Relaxed structures: Im-3m Mo(100) on I41/amd YSi2(001)

8 cells of Mo(100) on 5 of YSi2(001), with [011] along [2-10]; the film is strained by −0.8% and −0.8% in the plane and +0.6% along its normal. The learned potential PET-MAD placed the film on the substrate, for up to three pairs of terminations. DFT then relaxed up to 6 Å on each side of the interface, with the rest of the substrate held and the rest of the film rigid, and the same atoms of each slab alone.

The interface (Mo64Si40Y20), relaxed in r2SCAN+rVV10:
124
Lattice="3.9527 7.9054 0 -7.9054 3.9527 0 0 0 40.32" pbc="T T F"
Si -5.926 3.947 7.397
Si -1.973 3.947 7.397
Si -5.926 7.899 7.397
Si -1.973 7.9 7.397
Si 1.979 7.9 7.397
Y -3.948 1.973 8.493
Y 0.004 1.974 8.493
Y -3.948 5.926 8.493
Y 0.004 5.926 8.493
Y -3.948 9.879 8.493
Si -5.926 3.949 9.685
Si -1.973 3.949 9.685
Si -5.926 7.902 9.685
Si -1.973 7.902 9.685
Si 1.98 7.902 9.685
Si -1.973 1.973 10.934
Si -5.926 5.926 10.934
Si -1.973 5.926 10.934
Si 1.98 5.926 10.934
Si -1.973 9.879 10.934
Y -3.953 3.951 12.125
Y 0 3.952 12.125
Y -3.953 7.904 12.125
Y 0 7.904 12.125
Y 3.953 7.904 12.125
Si -1.976 1.976 13.242
Si -5.929 5.929 13.242
Si -1.976 5.929 13.242
Si 1.976 5.929 13.242
Si -1.976 9.882 13.242
Si -3.953 1.976 14.494
Si 0 1.976 14.494
Si -3.953 5.929 14.494
Si 0 5.929 14.494
Si -3.953 9.882 14.494
Y -5.922 3.966 15.602
Y -1.997 3.959 15.575
Y -5.918 7.908 15.575
Y -2 7.876 15.601
Y 1.988 7.907 15.599
Si -3.946 2.001 16.763
Si -3.991 5.915 16.832
Si -4.003 9.848 16.777
Si 0.089 2.139 16.885
Si -0.045 5.727 16.887
Si -7.88 3.989 18.024
Si -0.008 7.865 17.986
Si -3.906 3.974 18.17
Si -4.114 7.848 18.174
Y -1.966 1.973 18.84
Y -2.001 9.834 18.758
Y 1.976 6.006 18.97
Y -2.027 6.079 19.151
Y -5.915 5.737 19.381
Si 0.22 4.088 19.938
Si 0.216 7.731 20.71
Si -0.537 0.604 20.798
Si -4.481 2.959 20.829
Si -1.855 3.83 20.942
Si -3.744 9.637 20.913
Mo 0.244 2.715 22.046
Mo -0.589 5.707 22.049
Mo -2.652 1.737 22.058
Mo -6.55 3.721 22.103
Mo 2.242 6.758 22.119
Mo -4.676 7.642 22.089
Mo -1.657 8.715 22.05
Mo -3.686 4.873 22.171
Mo -0.688 0.78 23.607
Mo -4.628 2.768 23.611
Mo -1.658 3.768 23.609
Mo 1.299 4.733 23.566
Mo -5.641 5.757 23.596
Mo -2.655 6.752 23.575
Mo 0.295 7.698 23.602
Mo -3.658 9.659 23.593
Mo -2.662 1.783 25.216
Mo 0.314 2.761 25.217
Mo -6.613 3.762 25.217
Mo -3.644 4.748 25.231
Mo -0.685 5.738 25.21
Mo 2.285 6.712 25.222
Mo -4.64 7.709 25.226
Mo -1.663 8.691 25.204
Mo -0.682 0.791 26.717
Mo -4.633 2.766 26.72
Mo -1.667 3.755 26.718
Mo 1.29 4.741 26.71
Mo -5.624 5.733 26.73
Mo -2.656 6.719 26.717
Mo 0.308 7.709 26.721
Mo -3.643 9.682 26.714
Mo -2.658 1.778 28.348
Mo 0.307 2.766 28.348
Mo -6.61 3.754 28.348
Mo -3.646 4.742 28.348
Mo -0.681 5.73 28.348
Mo 2.283 6.719 28.348
Mo -4.634 7.707 28.348
Mo -1.67 8.695 28.348
Mo -0.68 0.791 29.891
Mo -4.633 2.768 29.891
Mo -1.668 3.756 29.891
Mo 1.297 4.744 29.891
Mo -5.621 5.732 29.891
Mo -2.656 6.72 29.891
Mo 0.308 7.708 29.891
Mo -3.644 9.685 29.891
Mo -2.654 1.779 31.559
Mo 0.31 2.767 31.559
Mo -6.607 3.755 31.559
Mo -3.643 4.743 31.559
Mo -0.678 5.731 31.559
Mo 2.286 6.72 31.559
Mo -4.631 7.708 31.559
Mo -1.666 8.696 31.559
Mo -0.673 0.792 32.93
Mo -4.626 2.768 32.93
Mo -1.661 3.757 32.93
Mo 1.303 4.745 32.93
Mo -5.614 5.733 32.93
Mo -2.649 6.721 32.93
Mo 0.315 7.709 32.93
Mo -3.638 9.686 32.93

The strained slab of Im-3m Mo(100) alone (Mo64), relaxed in r2SCAN+rVV10:
64
Lattice="3.9527 7.9054 0 -7.9054 3.9527 0 0 0 24" pbc="T T F"
Mo -2.552 2.053 6.603
Mo 0.169 2.532 6.603
Mo -6.505 4.03 6.603
Mo -3.783 4.508 6.603
Mo -0.711 5.749 6.676
Mo 2.275 6.745 6.676
Mo -4.664 7.725 6.676
Mo -1.678 8.721 6.676
Mo 1.287 4.783 8.015
Mo -2.665 6.76 8.015
Mo 0.281 7.709 8.015
Mo -3.672 9.685 8.015
Mo -0.718 0.771 8.087
Mo -4.671 2.748 8.086
Mo -1.666 3.815 8.086
Mo -5.619 5.792 8.086
Mo -2.68 1.789 9.682
Mo 0.295 2.797 9.682
Mo -6.633 3.765 9.682
Mo -3.658 4.774 9.682
Mo -0.693 5.763 9.708
Mo 2.26 6.729 9.708
Mo -4.645 7.74 9.708
Mo -1.693 8.705 9.708
Mo -0.699 0.81 11.218
Mo -4.652 2.786 11.218
Mo -1.686 3.777 11.218
Mo 1.277 4.762 11.21
Mo -5.639 5.753 11.218
Mo -2.676 6.739 11.21
Mo 0.29 7.73 11.21
Mo -3.662 9.706 11.21
Mo -2.675 1.799 12.83
Mo 0.289 2.787 12.83
Mo -6.628 3.775 12.83
Mo -3.663 4.764 12.83
Mo -0.699 5.752 12.83
Mo 2.266 6.74 12.83
Mo -4.651 7.728 12.83
Mo -1.687 8.716 12.83
Mo -0.697 0.813 14.373
Mo -4.65 2.789 14.373
Mo -1.686 3.777 14.373
Mo 1.279 4.766 14.373
Mo -5.638 5.754 14.373
Mo -2.674 6.742 14.373
Mo 0.291 7.73 14.373
Mo -3.662 9.707 14.373
Mo -2.672 1.8 16.041
Mo 0.293 2.788 16.041
Mo -6.625 3.777 16.041
Mo -3.66 4.765 16.041
Mo -0.695 5.753 16.041
Mo 2.269 6.741 16.041
Mo -4.648 7.729 16.041
Mo -1.684 8.718 16.041
Mo -0.69 0.814 17.412
Mo -4.643 2.79 17.412
Mo -1.679 3.778 17.412
Mo 1.286 4.766 17.412
Mo -5.631 5.754 17.412
Mo -2.667 6.743 17.412
Mo 0.298 7.731 17.412
Mo -3.655 9.707 17.412
